Relaxed structures: La3InO3

One point defect at a time was put into La3InO3: O vacancy (site 2 of 3); O vacancy (site 3 of 3); O interstitial. The perfect cell has 28 atoms. Its lattice was held, and the atoms relaxed.

A neutral O vacancy (site 2 of 3) in La3InO3 (C2/m), 28-atom cell, relaxed in r2SCAN:
27
Lattice="-7.4493 -2.0131 0.0136 0 8.0523 0 -0.6311 2.0131 -10.5918" pbc="T T T"
La -2.865 1.939 -9.922
La -2.919 6.102 -9.905
O -4.163 8.066 -9.556
In -7.648 2.063 -9.009
In -7.581 5.976 -9.006
La -5.007 8.057 -7.416
O -3.715 2.025 -7.259
La -4.973 4.021 -7.32
O -3.723 6.027 -7.258
La -1.458 2.017 -6.418
La -1.47 6.034 -6.405
O -6.53 -0.002 -5.454
O -6.509 4.028 -5.48
O -1.572 4.023 -5.125
O -1.571 8.055 -5.124
La -6.646 2.003 -4.152
La -6.646 6.049 -4.16
O -4.377 2.011 -3.334
O -4.391 6.043 -3.304
La -3.104 0.007 -3.173
La -3.112 4.021 -3.179
In -0.444 2.021 -1.576
In -0.443 6.028 -1.573
O -3.88 0.031 -0.99
O -3.906 4 -1.002
La -5.173 2.011 -0.736
La -5.124 6.047 -0.703

A neutral O vacancy (site 2 of 3) in La3InO3 (C2/m), 28-atom cell, relaxed in PBEsol (doubtful: it relaxed to a cell whose proportions differ from the given one's by over 8%):
27
Lattice="-7.3382 -2.0009 0.002 0.0002 8.0028 0.0004 -0.6378 2.0002 -10.4826" pbc="T T T"
La -2.829 1.928 -9.813
La -2.888 6.06 -9.798
O -4.11 8.015 -9.47
In -7.534 2.054 -8.923
In -7.47 5.935 -8.918
La -4.911 3.995 -7.257
La -4.936 8.008 -7.342
O -3.665 2.016 -7.229
O -3.675 5.986 -7.226
La -1.441 2.005 -6.352
La -1.458 5.996 -6.335
O -6.444 -0.001 -5.406
O -6.426 4.002 -5.437
O -1.554 3.996 -5.073
O -1.556 8.007 -5.075
La -6.559 1.992 -4.119
La -6.557 6.01 -4.132
O -4.322 1.997 -3.268
O -4.334 6.008 -3.254
La -3.081 3.997 -3.158
La -3.067 0.006 -3.146
In -0.448 2.014 -1.563
In -0.446 5.986 -1.561
O -3.822 0.032 -0.971
O -3.852 3.975 -0.988
La -5.094 1.997 -0.741
La -5.051 6.01 -0.707

A neutral O vacancy (site 3 of 3) in La3InO3 (C2/m), 28-atom cell, relaxed in r2SCAN:
27
Lattice="-7.4493 -2.0131 0.0136 0 8.0523 0 -0.6311 2.0131 -10.5918" pbc="T T T"
La -2.89 1.986 -9.891
La -2.911 6.064 -9.931
O -4.104 4.024 -9.594
O -4.14 8.052 -9.555
In -7.585 5.938 -8.959
In -7.603 2.116 -8.944
La -4.865 4.015 -7.482
La -4.984 8.07 -7.402
O -3.645 1.996 -7.327
O -3.678 6.061 -7.29
La -1.418 2.01 -6.433
La -1.548 6.044 -6.387
O -6.523 0.007 -5.414
O -1.62 4.011 -5.138
O -1.583 8.066 -5.125
La -6.687 6.136 -4.062
La -6.731 1.917 -4.046
O -4.457 1.96 -3.285
La -3.255 4.023 -3.265
O -4.436 6.086 -3.315
La -3.13 -0.003 -3.188
In -0.423 2.005 -1.57
In -0.401 6.05 -1.601
O -3.892 4.036 -1.06
O -3.873 -0.013 -1.015
La -5.1 2.009 -0.709
La -5.124 6.039 -0.665

A neutral O vacancy (site 3 of 3) in La3InO3 (C2/m), 28-atom cell, relaxed in PBEsol (doubtful: it relaxed to a cell whose proportions differ from the given one's by over 8%):
27
Lattice="-7.3382 -2.0009 0.002 0.0002 8.0028 0.0004 -0.6378 2.0002 -10.4826" pbc="T T T"
La -2.854 1.975 -9.79
La -2.877 6.025 -9.822
O -4.05 3.998 -9.501
O -4.084 8.003 -9.472
In -7.475 5.908 -8.862
In -7.491 2.094 -8.847
La -4.802 3.989 -7.403
O -3.602 1.986 -7.275
La -4.913 8.019 -7.326
O -3.627 6.02 -7.241
La -1.4 1.998 -6.369
La -1.527 6.006 -6.317
O -6.424 0.002 -5.362
O -1.601 3.985 -5.09
O -1.569 8.017 -5.08
La -6.645 1.907 -4.02
La -6.609 6.098 -4.026
O -4.387 6.044 -3.262
La -3.103 -0.004 -3.173
O -4.401 1.953 -3.242
La -3.217 3.999 -3.244
In -0.431 2.008 -1.568
In -0.401 6 -1.6
O -3.818 -0.012 -1.007
O -3.838 4.01 -1.046
La -5.029 1.998 -0.712
La -5.054 6.002 -0.669

A neutral O interstitial in La3InO3 (C2/m), 28-atom cell, relaxed in PBEsol (doubtful: it relaxed to a cell whose proportions differ from the given one's by over 8%):
29
Lattice="-7.3382 -2.0009 0.002 0.0002 8.0028 0.0004 -0.6378 2.0002 -10.4826" pbc="T T T"
La -2.956 1.887 -9.698
La -2.972 5.891 -9.695
O -4.173 7.869 -9.462
O -4.143 3.919 -9.372
In -7.609 1.84 -8.868
In -7.575 6.015 -8.946
O -3.611 1.757 -7.467
La -5.001 7.916 -7.322
O -3.663 5.989 -7.179
La -4.814 3.895 -7.122
La -1.431 6.064 -6.259
La -1.728 2.152 -6.079
O -6.565 4.204 -5.419
O -6.395 0.033 -5.33
O -3.87 3.051 -5.184
O -1.609 8.048 -4.973
O -1.275 4.156 -4.926
La -6.296 2.136 -4.247
La -6.603 6.1 -4.096
La -3.081 3.913 -3.195
O -4.373 5.957 -3.188
La -3.126 -0.055 -3.065
O -4.398 1.836 -2.854
In -0.435 1.988 -1.434
In -0.431 5.888 -1.448
O -3.846 3.911 -0.958
O -3.878 -0.117 -0.92
La -5.048 5.881 -0.707
La -5.069 1.906 -0.609

A neutral O interstitial in La3InO3 (C2/m), 28-atom cell, relaxed in r2SCAN (second run):
29
Lattice="-7.4482 -2.013 0.0123 0 8.0522 0 -0.6328 2.013 -10.5999" pbc="T T T"
La -3.087 1.911 -9.781
La -2.946 5.897 -9.838
O -4.242 3.979 -9.47
O -4.163 7.866 -9.541
In -7.701 1.64 -8.971
In -7.683 6.273 -9.022
O -3.697 1.78 -7.513
La -5.03 7.93 -7.392
O -3.668 5.988 -7.252
La -4.889 3.928 -7.191
La -1.438 6.106 -6.334
La -1.779 2.162 -6.145
O -6.657 4.216 -5.5
O -6.396 0.062 -5.353
O -3.931 3.091 -5.219
O -1.29 4.183 -4.985
O -1.641 8.097 -5.039
La -6.391 2.164 -4.278
La -6.665 6.144 -4.171
O -4.407 5.991 -3.255
La -3.111 3.935 -3.237
La -3.198 -0.024 -3.099
O -4.522 1.867 -2.86
In -0.451 6.238 -1.465
In -0.45 1.672 -1.414
O -3.849 3.9 -0.977
O -3.992 -0.085 -0.935
La -5.029 5.895 -0.725
La -5.204 1.939 -0.596
